Relaxed point defects in Ba2InNbO6 (Fm-3m)

Each is one defect in a periodic cell, named by the atoms that it adds and removes. Nearby atoms may have rearranged, and its site needn't be the most stable one. Unless it was free, the lattice is the bulk crystal's, which may come from another functional.

K in place of one Ba atom (Ba11In6KNb6O36, charge +1), loosely relaxed in r2SCAN:
60
Lattice="8.3067 4.1534 -4.1534 4.1534 -8.3067 -4.1534 -4.1534 -4.1534 -8.3067" pbc="T T T"
Ba 6.246 -6.232 -14.542
O 6.24 -8.514 -12.473
In 4.121 -8.285 -12.467
O 2.006 -8.219 -12.517
O 4.165 -6.14 -12.473
O 6.182 -4.2 -12.465
In 8.324 -4.225 -12.472
Nb 4.204 -4.139 -12.48
O 4.346 -2.082 -12.453
O 8.198 -6.359 -12.421
O 0.009 -8.278 -10.46
Ba 2.132 -6.301 -10.458
O 4.156 -4.141 -10.472
Ba 2.151 -2.064 -10.456
Ba 6.244 -6.265 -10.393
O 4.16 -8.33 -10.337
O 0.029 -4.165 -10.281
O 8.316 -4.118 -10.31
Ba 6.239 -2.123 -10.324
O 4.146 -0.035 -10.331
K 1.996 -10.343 -10.215
O -0.124 -6.194 -8.356
Nb 4.146 -8.336 -8.333
O 4.103 -6.299 -8.349
O 8.31 -6.17 -8.347
Nb 0.158 -4.324 -8.306
In 4.184 -4.163 -8.319
O 6.326 -4.154 -8.329
Nb 8.326 -4.174 -8.314
O 10.328 -4.192 -8.331
O 2.018 -3.987 -8.34
O -1.799 -3.538 -8.266
O 4.215 -2.034 -8.319
Nb 4.167 -0.037 -8.32
O 6.146 -0.028 -8.287
O 2.148 -8.266 -8.228
O -0.727 -2.416 -8.231
O 8.339 -2.171 -8.238
Ba 6.185 -6.193 -6.364
O 4.254 -8.295 -6.284
O 0.097 -4.301 -6.336
O 8.323 -4.271 -6.282
O 4.133 -0.042 -6.316
Ba 6.24 2.051 -6.253
Ba 2.144 -6.291 -6.171
O 4.129 -4.165 -6.171
Ba 2.139 -2.073 -6.171
Ba 6.232 -2.068 -6.234
O 8.318 0.037 -6.163
O 4.071 -6.145 -4.175
In -0.003 -4.158 -4.183
O 4.148 -2.137 -4.172
O 2 0.026 -4.175
In 4.175 -0.002 -4.153
O 6.343 0.073 -4.169
In 4.156 -8.257 -4.145
Nb 4.18 -4.174 -4.144
O 2.154 -4.106 -4.139
O 0.007 -2.001 -4.13
Ba 2.081 -2.131 -2.159

K in place of one Ba atom (Ba25In13KNb13O78, charge -1), relaxed in r2SCAN:
130
Lattice="12.4601 0 -4.1534 4.1534 -12.4601 0 0 4.1534 -12.4601" pbc="T T T"
O 12.46 -8.304 -14.611
O 12.455 0.002 -14.608
Ba 10.377 -6.237 -14.531
Ba 14.555 -6.229 -14.537
O 12.459 -4.153 -14.463
Ba 10.377 -2.082 -14.534
O 8.302 -0.004 -14.465
Ba 10.383 2.082 -14.529
O 6.304 -8.346 -12.499
O 10.312 -8.316 -12.468
In 12.456 -8.309 -12.461
O 14.6 -8.316 -12.451
O 8.334 -6.308 -12.498
O 4.122 -6.152 -12.494
O 12.456 -6.157 -12.46
O 10.451 -4.152 -12.463
Nb 12.456 -4.155 -12.46
O 14.461 -4.151 -12.457
O 6.149 -4.113 -12.492
O 12.457 -2.15 -12.459
O 4.137 -2.144 -12.471
O 8.306 -2.009 -12.464
O 1.998 0.006 -12.456
In 4.149 -0.001 -12.462
O 6.3 -0.01 -12.462
Nb 8.302 -0.007 -12.461
O 10.306 -0.007 -12.46
In 12.456 0.001 -12.458
O 8.303 1.999 -12.461
O 4.162 2.143 -12.469
O 12.446 2.144 -12.451
In 4.165 -8.291 -12.445
Nb 8.29 -8.295 -12.447
Nb 4.162 -4.166 -12.449
In 8.288 -4.17 -12.445
O 8.331 -8.338 -10.461
O 12.453 -4.155 -10.456
O 4.111 -4.118 -10.462
O 8.302 -0.005 -10.458
K 6.225 -6.23 -10.382
Ba 10.358 -6.23 -10.384
Ba 14.534 -6.239 -10.39
Ba 2.078 -2.08 -10.39
Ba 6.226 -2.1 -10.384
Ba 10.375 -2.083 -10.376
Ba 2.074 2.098 -10.383
Ba 6.22 2.078 -10.392
Ba 10.386 2.082 -10.39
O 4.117 -8.341 -10.306
O 12.449 -8.307 -10.31
O 8.341 -4.12 -10.306
O 4.151 0 -10.311
O 12.46 -0.003 -10.308
O 12.451 -10.311 -8.309
Nb 4.161 -8.294 -8.32
O 6.148 -8.339 -8.269
In 8.286 -8.291 -8.321
O 10.447 -8.31 -8.307
Nb 12.449 -8.307 -8.308
O 14.454 -8.309 -8.307
O 4.113 -6.308 -8.273
O 12.451 -6.305 -8.307
O 8.34 -6.152 -8.272
In 4.165 -4.168 -8.324
Nb 8.29 -4.166 -8.319
In 12.455 -4.155 -8.305
O 6.304 -4.123 -8.278
O 10.312 -4.143 -8.295
O 8.312 -2.144 -8.297
O 4.148 -2.005 -8.305
O 12.461 -2.004 -8.305
O 2.147 0.001 -8.307
Nb 4.15 0 -8.309
O 6.153 0 -8.307
In 8.304 -0.001 -8.309
O 10.455 0.004 -8.308
Nb 12.459 0 -8.303
O 4.152 2.005 -8.306
O 4.137 -8.317 -6.298
O 12.447 -8.307 -6.304
Ba 6.226 -6.231 -6.253
O 8.309 -4.143 -6.298
O 4.149 0.001 -6.304
O 12.453 -0.003 -6.301
Ba 6.219 -10.378 -6.233
Ba 10.374 -10.38 -6.233
Ba 14.538 -10.376 -6.227
O 8.306 -8.309 -6.158
Ba 10.373 -6.223 -6.234
Ba 14.538 -6.236 -6.225
O 4.149 -4.151 -6.163
O 12.461 -4.154 -6.154
Ba 2.076 -2.08 -6.235
Ba 6.234 -2.081 -6.237
Ba 10.377 -2.079 -6.233
O 8.306 0.006 -6.158
O 12.459 -10.454 -4.154
O 8.303 -10.31 -4.152
In 4.148 -8.307 -4.155
O 6.299 -8.306 -4.155
Nb 8.301 -8.306 -4.153
O 10.306 -8.307 -4.152
In 12.457 -8.305 -4.154
O 14.601 -8.3 -4.166
O 8.303 -6.303 -4.155
O 4.148 -6.157 -4.163
O 12.453 -6.155 -4.151
O 2.146 -4.155 -4.16
Nb 4.15 -4.155 -4.161
O 6.152 -4.153 -4.158
In 8.301 -4.152 -4.155
Nb 12.456 -4.149 -4.151
O 4.15 -2.15 -4.161
O 12.452 -2.147 -4.153
O 8.302 -2 -4.15
O 2.002 -0.001 -4.15
In 4.151 0 -4.153
O 6.302 0.003 -4.159
Nb 8.307 0.003 -4.154
O 10.309 0.001 -4.156
O 4.152 -10.458 -4.149
O 10.452 -4.152 -4.15
O 4.147 -4.154 -2.155
Ba 6.227 -10.383 -2.055
O 8.304 -8.305 -2.149
Ba 6.218 -6.237 -2.076
Ba 2.08 -2.073 -2.071
Ba 6.22 -2.071 -2.071
O 4.141 -8.297 -2.011
O 4.163 -0.012 -2.01
